Relaxed structures: Cm B4C(010) on P4/nmm LaCuOSe(101)

3 cells of B4C(010) on 3 of LaCuOSe(101), with [102] along [10-1]; the film is strained by +2.4% and −1.6% in the plane and +0.2% along its normal. The learned potential PET-MAD placed the film on the substrate, for up to three pairs of terminations. DFT then relaxed up to 6 Å on each side of the interface, with the rest of the substrate held and the rest of the film rigid, and the same atoms of each slab alone.

The interface (216 B, 54 C, 30 Cu, 30 La, 30 O and 30 Se atoms), relaxed in r2SCAN+rVV10:
390
Lattice="0 9.6371 0 -12.1277 0 0 0 0 50.4" pbc="T T F"
Se -12.123 3.301 7.541
Se -8.081 3.301 7.541
Se -4.038 3.301 7.541
O -8.086 6.851 8.158
O -4.044 6.851 8.158
O -0.001 6.851 8.158
Cu -10.103 2.529 8.486
Cu -6.061 2.529 8.486
Cu -2.018 2.529 8.486
La -10.114 5.767 8.584
La -6.072 5.767 8.584
La -2.029 5.767 8.584
La -8.087 8.778 9.456
La -4.045 8.778 9.456
La -0.002 8.778 9.456
O -10.107 7.721 9.923
O -6.065 7.721 9.923
O -2.022 7.721 9.923
Cu -12.123 2.937 10.027
Cu -8.08 2.937 10.027
Cu -4.037 2.937 10.027
Se -10.101 1.472 10.649
Se -6.058 1.472 10.649
Se -2.016 1.472 10.649
Se -8.085 5.095 11.183
Se -4.042 5.095 11.183
Se 0 5.095 11.183
Cu -10.108 3.709 11.776
Cu -6.065 3.709 11.776
Cu -2.023 3.709 11.776
O -8.085 8.502 11.776
O -4.043 8.502 11.776
O 0 8.502 11.776
La -10.107 7.404 12.323
La -6.065 7.404 12.323
La -2.022 7.404 12.323
La -8.085 0.853 13.106
La -4.043 0.853 13.106
La 0 0.853 13.106
Cu -8.085 4.55 13.624
Cu -4.043 4.55 13.624
Cu 0 4.55 13.624
O -10.106 9.368 13.624
O -6.064 9.368 13.624
O -2.021 9.368 13.624
Se -10.106 3.215 14.241
Se -6.064 3.215 14.241
Se -2.021 3.215 14.241
Se -8.085 6.732 14.842
Se -4.043 6.732 14.842
Se 0 6.732 14.842
O -8.085 0.579 15.459
O -4.043 0.579 15.459
O 0 0.579 15.459
Cu -10.106 5.398 15.459
Cu -6.064 5.398 15.459
Cu -2.021 5.398 15.459
La -10.106 9.095 15.977
La -6.064 9.095 15.977
La -2.021 9.095 15.977
La -8.085 2.549 16.775
La -4.043 2.549 16.775
La 0 2.549 16.775
O -10.106 1.427 17.294
O -6.064 1.427 17.294
O -2.021 1.427 17.294
Cu -8.085 6.246 17.294
Cu -4.043 6.246 17.294
Cu 0 6.246 17.294
Se -10.106 4.911 17.91
Se -6.064 4.911 17.91
Se -2.021 4.911 17.91
Se -8.085 8.428 18.512
Se -4.043 8.428 18.512
Se 0 8.428 18.512
O -8.085 2.275 19.129
O -4.043 2.275 19.129
O 0 2.275 19.129
Cu -10.106 7.093 19.129
Cu -6.064 7.093 19.129
Cu -2.021 7.093 19.129
La -10.106 1.153 19.647
La -6.064 1.153 19.647
La -2.021 1.153 19.647
La -8.076 4.236 20.418
La -0.065 4.27 20.535
La -4.058 4.19 20.641
Cu -3.963 7.795 20.914
Cu -8.095 7.856 20.857
Cu -0.101 7.868 20.925
O -10.14 3.154 20.986
O -6.062 3.036 21.06
O -2.033 3.116 21.073
Se -6.043 6.492 21.393
Se -10.137 6.513 21.64
Se -2.018 6.545 21.635
Se -3.985 0.429 21.945
Se -0.001 0.446 22.217
Se -8.041 0.294 22.304
Cu -10.134 8.795 22.259
Cu -5.953 8.727 22.616
O -8 3.974 22.799
Cu -2.122 8.654 22.948
O -0.087 4.113 23.11
O -4.202 3.717 23.229
La -6.186 2.597 23.333
La -10.16 3.029 23.327
La -2.047 2.716 23.432
La -7.851 6.16 23.747
Cu -3.966 0.373 24.241
Se -5.125 7.349 24.429
Cu -0.399 0.377 24.614
O -9.677 4.833 24.858
La -12.042 5.697 25.053
Se -1.723 8.137 25.301
O -6.728 4.635 25.375
Se -9.857 1.12 25.521
O -2.408 3.644 25.601
La -4.449 4.562 25.745
B -4.273 0.265 26.164
B -0.605 1.694 26.181
B -12.071 3.278 26.239
B -9.204 5.165 26.153
B -4.892 8.242 26.209
B -8.26 6.706 26.308
Cu -7.828 0.644 26.501
B -7.41 5.187 26.474
B -1.64 3.03 26.63
B -3.188 8.607 26.679
B -11.112 2.003 26.801
B -5.907 9.55 26.828
B -9.904 6.606 26.884
B -10.483 8.388 27.11
B -6.465 2.458 27.331
B -8.338 4.108 27.499
B -2.281 5.836 27.502
C -3.138 0.41 27.582
B -0.047 0.837 27.617
B -4.759 1.062 27.613
B -1.815 1.453 27.558
C -7.867 2.606 27.639
C -5.06 2.585 27.578
B -0.644 4.195 27.579
C -0.859 5.735 27.552
C -7.144 6.782 27.637
B -4.134 7.372 27.579
B -5.872 7.914 27.638
C -11.17 3.544 27.665
B -10.001 4.755 27.682
C -3.686 5.882 27.701
C -9.102 8.928 27.671
C -11.694 8.993 27.723
B -8.681 7.458 27.754
B -7.095 5.239 28.388
B -1.783 3.065 28.462
B -3.043 8.524 28.467
B -11.129 2.006 28.558
B -9.834 6.332 28.626
B -5.806 9.513 28.572
B -8.193 1.786 28.942
B -4.765 3.358 28.924
B -4.095 5.011 28.948
B -0.663 6.541 28.922
B -8.834 0.13 28.956
B -4.123 0.197 29.039
B -0.723 1.71 29.003
B -0.097 3.348 29.041
B -8.788 4.93 29.005
B -4.723 8.176 29.028
B -0.035 8.197 28.982
B -8.121 6.552 29.093
B -5.813 4.683 29.45
B -7.11 0.45 29.519
B -9.86 1.466 29.523
B -3.062 3.657 29.479
B -1.749 7.91 29.454
B -11.126 6.88 29.556
C -0.953 0.944 30.398
C -3.809 0.969 30.409
B -2.381 0.967 30.401
C -7.15 1.961 30.393
B -4.151 2.537 30.379
B -8.773 2.589 30.399
B -5.865 3.101 30.375
C -11.899 4.162 30.393
B -10.464 4.165 30.388
C -9.032 4.153 30.39
C -3.099 5.171 30.401
B -0.105 5.737 30.395
B -4.724 5.803 30.389
B -1.815 6.309 30.374
C -7.808 7.377 30.427
B -6.374 7.393 30.41
C -4.948 7.373 30.394
C -11.191 8.395 30.426
B -8.18 8.947 30.399
B -0.692 9.018 30.398
B -9.908 9.511 30.406
B -7.112 0.436 31.296
B -9.855 1.485 31.301
B -3.069 3.648 31.296
B -5.813 4.697 31.301
B -11.154 6.861 31.296
B -1.77 7.91 31.301
B -8.808 0.13 31.817
B -4.121 0.165 31.764
B -0.724 1.737 31.776
B -8.163 1.77 31.832
B -4.765 3.342 31.817
B -0.078 3.377 31.764
B -8.809 4.949 31.776
B -4.121 4.982 31.832
B -8.163 6.59 31.764
B -0.723 6.554 31.817
B -4.766 8.162 31.776
B -0.078 8.194 31.832
B -11.154 2.043 32.298
B -1.771 3.091 32.295
B -7.112 5.256 32.298
B -9.857 6.303 32.295
B -3.069 8.468 32.298
B -5.814 9.515 32.295
C -3.117 0.354 33.197
B -0.128 0.914 33.196
B -4.712 0.995 33.198
B -1.84 1.492 33.197
B -6.445 2.528 33.2
C -7.876 2.561 33.198
C -5.006 2.553 33.197
C -11.202 3.567 33.197
B -8.213 4.127 33.196
B -0.669 4.207 33.198
B -9.925 4.705 33.197
B -2.402 5.741 33.2
C -3.833 5.774 33.198
C -0.963 5.766 33.197
C -7.16 6.779 33.197
B -4.17 7.339 33.196
B -8.754 7.42 33.198
B -5.883 7.917 33.197
C -11.918 8.986 33.198
B -10.488 8.953 33.2
C -9.049 8.978 33.197
B -11.154 2.042 34.097
B -1.77 3.091 34.102
B -7.112 5.255 34.097
B -9.855 6.304 34.102
B -3.069 8.467 34.097
B -5.813 9.516 34.102
B -8.809 0.131 34.577
B -4.121 0.163 34.633
B -0.723 1.736 34.618
B -8.163 1.771 34.565
B -4.766 3.343 34.577
B -0.078 3.376 34.633
B -8.808 4.948 34.618
B -4.121 4.984 34.565
B -8.163 6.588 34.633
B -0.724 6.555 34.577
B -4.765 8.161 34.618
B -0.078 8.196 34.565
B -7.112 0.437 35.099
B -9.857 1.484 35.096
B -3.069 3.649 35.099
B -5.814 4.697 35.096
B -11.154 6.862 35.099
B -1.771 7.909 35.096
B -2.402 0.922 36.001
C -0.963 0.947 35.998
C -3.833 0.955 35.999
C -7.16 1.961 35.998
B -4.17 2.521 35.997
B -8.754 2.601 36
B -5.883 3.098 35.998
B -10.488 4.135 36.001
C -11.918 4.168 35.999
C -9.049 4.159 35.998
C -3.117 5.173 35.998
B -0.128 5.733 35.997
B -4.712 5.813 36
B -1.84 6.311 35.998
B -6.445 7.347 36.001
C -7.876 7.38 35.999
C -5.006 7.372 35.998
C -11.202 8.385 35.998
B -8.213 8.945 35.997
B -0.669 9.026 36
B -9.925 9.523 35.998
B -7.112 0.436 36.898
B -9.855 1.485 36.903
B -3.069 3.648 36.898
B -5.813 4.697 36.903
B -11.154 6.861 36.898
B -1.77 7.91 36.903
B -8.808 0.13 37.419
B -4.121 0.165 37.366
B -0.724 1.737 37.378
B -8.163 1.77 37.434
B -4.765 3.342 37.419
B -0.078 3.377 37.366
B -8.809 4.949 37.378
B -4.121 4.982 37.434
B -8.163 6.59 37.366
B -0.723 6.554 37.419
B -4.766 8.162 37.378
B -0.078 8.194 37.434
B -11.154 2.043 37.9
B -1.771 3.091 37.897
B -7.112 5.256 37.9
B -9.857 6.303 37.897
B -3.069 8.468 37.9
B -5.814 9.515 37.897
C -3.112 0.365 38.791
B -0.118 0.926 38.798
B -4.723 0.985 38.799
B -1.837 1.489 38.798
C -7.862 2.563 38.795
B -6.43 2.572 38.767
C -4.998 2.554 38.808
C -11.197 3.578 38.791
B -8.203 4.139 38.798
B -0.68 4.198 38.799
B -9.922 4.701 38.798
C -3.819 5.775 38.795
B -2.387 5.784 38.767
C -0.956 5.766 38.808
C -7.154 6.79 38.791
B -8.765 7.41 38.799
B -4.16 7.351 38.798
B -5.88 7.913 38.798
C -11.905 8.987 38.795
B -10.472 8.997 38.767
C -9.041 8.978 38.808
B -11.158 2.056 39.685
B -1.767 3.085 39.694
B -7.115 5.268 39.685
B -9.852 6.298 39.694
B -3.072 8.48 39.685
B -5.809 9.51 39.694
B -8.798 0.126 40.182
B -4.133 0.162 40.244
B -8.166 1.784 40.159
B -0.717 1.752 40.234
B -4.756 3.338 40.182
B -0.09 3.374 40.244
B -8.802 4.964 40.234
B -4.124 4.997 40.159
B -8.175 6.587 40.244
B -0.713 6.55 40.182
B -4.76 8.176 40.234
B -0.081 8.209 40.159
B -7.092 0.438 40.674
B -9.869 1.485 40.667
B -3.05 3.65 40.674
B -5.826 4.697 40.667
B -11.135 6.862 40.674
B -1.784 7.909 40.667
C -1.04 0.93 41.495
C -3.773 0.991 41.489
C -9.125 4.142 41.495
C -11.858 4.203 41.489
C -7.815 7.415 41.489
C -5.082 7.355 41.495
C -7.147 2.012 41.589
B -4.163 2.459 41.618
B -8.78 2.673 41.6
B -5.886 3.066 41.611
C -3.104 5.224 41.589
B -0.12 5.671 41.618
B -4.737 5.886 41.6
B -1.843 6.279 41.611
C -11.19 8.437 41.589
B -8.205 8.884 41.618
B -0.695 9.098 41.6
B -9.928 9.491 41.611
B -2.411 0.953 41.85
B -10.496 4.165 41.85
B -6.453 7.378 41.85
B -7.231 0.526 42.384
B -9.731 1.423 42.391
B -3.188 3.739 42.384
B -5.689 4.635 42.391
B -11.274 6.951 42.384
B -1.646 7.847 42.391
B -8.772 0.216 42.915
B -8.188 1.737 42.901
B -4.73 3.429 42.915
B -4.146 4.95 42.901
B -0.687 6.641 42.915
B -0.103 8.162 42.901

The strained slab of Cm B4C(010) alone (216 B and 54 C atoms), relaxed in r2SCAN+rVV10:
270
Lattice="0 9.6371 0 -12.1277 0 0 0 0 30.24" pbc="T T F"
B -7.315 4.389 6.523
B -8.824 4.825 6.835
B -0.76 1.911 7.018
B -4.824 8.326 7.043
B -4.307 0.219 7.074
B -0.107 3.397 7.055
B -6.557 3.125 7.334
B -7.342 5.734 7.426
B -11.336 2.152 7.508
B -1.696 3.147 7.505
B -9.577 6.072 7.522
B -3.284 8.676 7.516
B -5.835 9.473 7.563
B -2.395 5.772 7.982
B -10.516 8.962 8.042
C -3.227 0.535 8.338
B -0.16 0.863 8.275
B -1.908 1.557 8.321
B -8.069 4.108 8.34
B -0.728 4.366 8.325
C -1.008 5.839 8.322
B -4.184 7.328 8.294
B -8.735 7.418 8.282
C -9.108 8.895 8.336
C -11.899 9.031 8.337
B -5.068 1.174 8.356
C -5.572 2.639 8.418
C -11.188 3.596 8.387
B -9.864 4.58 8.35
C -3.757 5.861 8.378
B -5.924 7.908 8.393
C -7.378 2.578 8.464
C -7.127 6.846 8.472
B -11.145 2.067 9.215
B -1.82 3.129 9.242
B -9.894 6.28 9.186
B -3.072 8.545 9.21
B -7.117 5.367 9.305
B -5.885 9.532 9.281
B -8.782 0.141 9.613
B -8.048 1.811 9.647
B -4.175 5.022 9.622
B -0.752 6.609 9.646
B -0.106 8.241 9.624
B -4.189 0.268 9.742
B -0.762 1.76 9.726
B -4.908 3.401 9.651
B -4.759 8.205 9.747
B -0.109 3.425 9.758
B -8.749 4.965 9.759
B -8.185 6.631 9.805
B -9.829 1.502 10.165
B -3.136 3.697 10.194
B -5.846 4.753 10.235
B -11.184 6.9 10.186
B -1.789 7.951 10.212
B -7.135 0.449 10.263
C -3.846 1.007 11.113
B -2.407 1.002 11.115
C -0.976 0.977 11.107
C -7.164 1.996 11.145
B -8.775 2.618 11.093
B -4.198 2.577 11.093
B -5.898 3.14 11.132
C -11.915 4.206 11.114
B -10.478 4.215 11.112
C -9.046 4.182 11.117
C -3.138 5.205 11.108
B -4.738 5.84 11.103
B -0.134 5.784 11.095
B -1.852 6.341 11.094
C -7.883 7.433 11.143
B -6.448 7.41 11.127
C -5.012 7.41 11.108
C -11.21 8.421 11.101
B -8.224 8.991 11.117
B -0.697 9.047 11.102
B -9.924 9.556 11.085
B -7.136 0.472 12.009
B -9.88 1.521 12.014
B -3.093 3.685 12.009
B -5.837 4.734 12.014
B -11.178 6.897 12.009
B -1.794 7.946 12.014
B -8.832 0.166 12.53
B -4.145 0.201 12.477
B -8.188 1.806 12.545
B -0.748 1.773 12.489
B -4.789 3.378 12.53
B -0.102 3.414 12.477
B -8.833 4.985 12.489
B -4.145 5.018 12.545
B -8.187 6.626 12.477
B -0.747 6.591 12.53
B -4.791 8.198 12.489
B -0.102 8.231 12.545
B -11.178 2.079 13.011
B -1.796 3.127 13.008
B -7.136 5.292 13.011
B -9.881 6.339 13.008
B -3.093 8.504 13.011
B -5.838 9.552 13.008
C -3.141 0.391 13.911
B -4.736 1.031 13.912
B -0.152 0.951 13.909
B -1.864 1.528 13.911
C -7.9 2.598 13.912
B -6.469 2.565 13.913
C -5.03 2.589 13.911
C -11.226 3.603 13.911
B -8.237 4.163 13.909
B -0.693 4.243 13.912
B -9.95 4.741 13.911
C -3.857 5.81 13.912
B -2.427 5.777 13.913
C -0.987 5.802 13.911
C -7.184 6.816 13.911
B -4.195 7.375 13.909
B -8.778 7.456 13.912
B -5.907 7.953 13.911
C -11.943 9.022 13.912
B -10.512 8.989 13.913
C -9.073 9.014 13.911
B -11.178 2.079 14.811
B -1.794 3.128 14.815
B -7.136 5.291 14.811
B -9.88 6.34 14.815
B -3.093 8.503 14.811
B -5.837 9.552 14.815
B -8.833 0.167 15.29
B -4.145 0.2 15.347
B -8.187 1.808 15.279
B -0.747 1.772 15.331
B -4.791 3.379 15.29
B -0.102 3.412 15.347
B -8.832 4.985 15.331
B -4.145 5.02 15.279
B -8.188 6.624 15.347
B -0.748 6.592 15.29
B -4.789 8.197 15.331
B -0.102 8.232 15.279
B -7.136 0.473 15.812
B -9.881 1.521 15.809
B -3.093 3.686 15.812
B -5.838 4.733 15.809
B -11.178 6.898 15.812
B -1.796 7.945 15.809
C -3.857 0.991 16.713
B -2.427 0.959 16.714
C -0.987 0.983 16.712
C -7.184 1.997 16.712
B -8.778 2.637 16.713
B -4.195 2.557 16.711
B -5.907 3.135 16.712
C -11.943 4.204 16.713
B -10.512 4.171 16.714
C -9.073 4.196 16.712
C -3.141 5.209 16.712
B -4.736 5.85 16.713
B -0.152 5.769 16.711
B -1.864 6.347 16.712
C -7.9 7.416 16.713
B -6.469 7.383 16.714
C -5.03 7.408 16.712
C -11.226 8.422 16.712
B -8.237 8.982 16.711
B -0.693 9.062 16.713
B -9.95 9.559 16.712
B -7.136 0.472 17.612
B -9.88 1.521 17.616
B -3.093 3.685 17.612
B -5.837 4.734 17.616
B -11.178 6.897 17.612
B -1.794 7.946 17.616
B -8.832 0.166 18.132
B -4.145 0.201 18.08
B -8.188 1.806 18.148
B -0.748 1.773 18.091
B -4.789 3.378 18.132
B -0.102 3.414 18.08
B -8.833 4.985 18.091
B -4.145 5.018 18.148
B -8.187 6.626 18.08
B -0.747 6.591 18.132
B -4.791 8.198 18.091
B -0.102 8.231 18.148
B -11.178 2.079 18.613
B -1.796 3.127 18.61
B -7.136 5.292 18.613
B -9.881 6.339 18.61
B -3.093 8.504 18.613
B -5.838 9.552 18.61
C -3.136 0.402 19.504
B -4.747 1.022 19.513
B -0.142 0.963 19.512
B -1.861 1.525 19.511
C -7.886 2.599 19.509
B -6.454 2.608 19.481
C -5.023 2.59 19.521
C -11.221 3.614 19.504
B -8.227 4.175 19.512
B -0.704 4.234 19.513
B -9.947 4.737 19.511
C -3.844 5.811 19.509
B -2.411 5.821 19.481
C -0.98 5.802 19.521
C -7.179 6.826 19.504
B -8.79 7.446 19.513
B -4.185 7.387 19.512
B -5.904 7.95 19.511
C -11.929 9.024 19.509
B -10.496 9.033 19.481
C -9.065 9.015 19.521
B -11.182 2.092 20.399
B -1.791 3.121 20.407
B -7.139 5.304 20.399
B -9.876 6.334 20.407
B -3.097 8.517 20.399
B -5.833 9.546 20.407
B -8.823 0.162 20.895
B -8.191 1.821 20.873
B -0.741 1.788 20.947
B -4.78 3.374 20.895
B -8.826 5 20.947
B -4.148 5.033 20.873
B -0.737 6.587 20.895
B -4.784 8.213 20.947
B -0.105 8.245 20.873
B -4.157 0.198 20.958
B -0.114 3.41 20.958
B -8.199 6.623 20.958
B -7.116 0.474 21.388
B -9.893 1.521 21.381
B -3.074 3.686 21.388
B -5.85 4.733 21.381
B -11.159 6.899 21.388
B -1.808 7.946 21.381
C -3.797 1.027 22.202
C -1.064 0.966 22.208
C -11.882 4.239 22.202
C -9.149 4.179 22.208
C -5.106 7.391 22.208
C -7.839 7.452 22.202
C -7.171 2.048 22.302
B -4.187 2.495 22.332
B -8.804 2.71 22.313
B -5.91 3.103 22.324
C -3.129 5.261 22.302
B -0.144 5.708 22.332
B -4.762 5.922 22.313
B -1.867 6.315 22.324
C -11.214 8.473 22.302
B -8.229 8.92 22.332
B -0.719 9.134 22.313
B -9.952 9.527 22.324
B -2.435 0.989 22.564
B -10.52 4.202 22.564
B -6.478 7.414 22.564
B -7.255 0.563 23.098
B -9.755 1.459 23.104
B -3.213 3.775 23.098
B -5.713 4.671 23.104
B -11.298 6.987 23.098
B -1.67 7.883 23.104
B -8.796 0.253 23.629
B -8.213 1.774 23.614
B -4.754 3.465 23.629
B -4.17 4.986 23.614
B -0.711 6.677 23.629
B -0.127 8.198 23.614
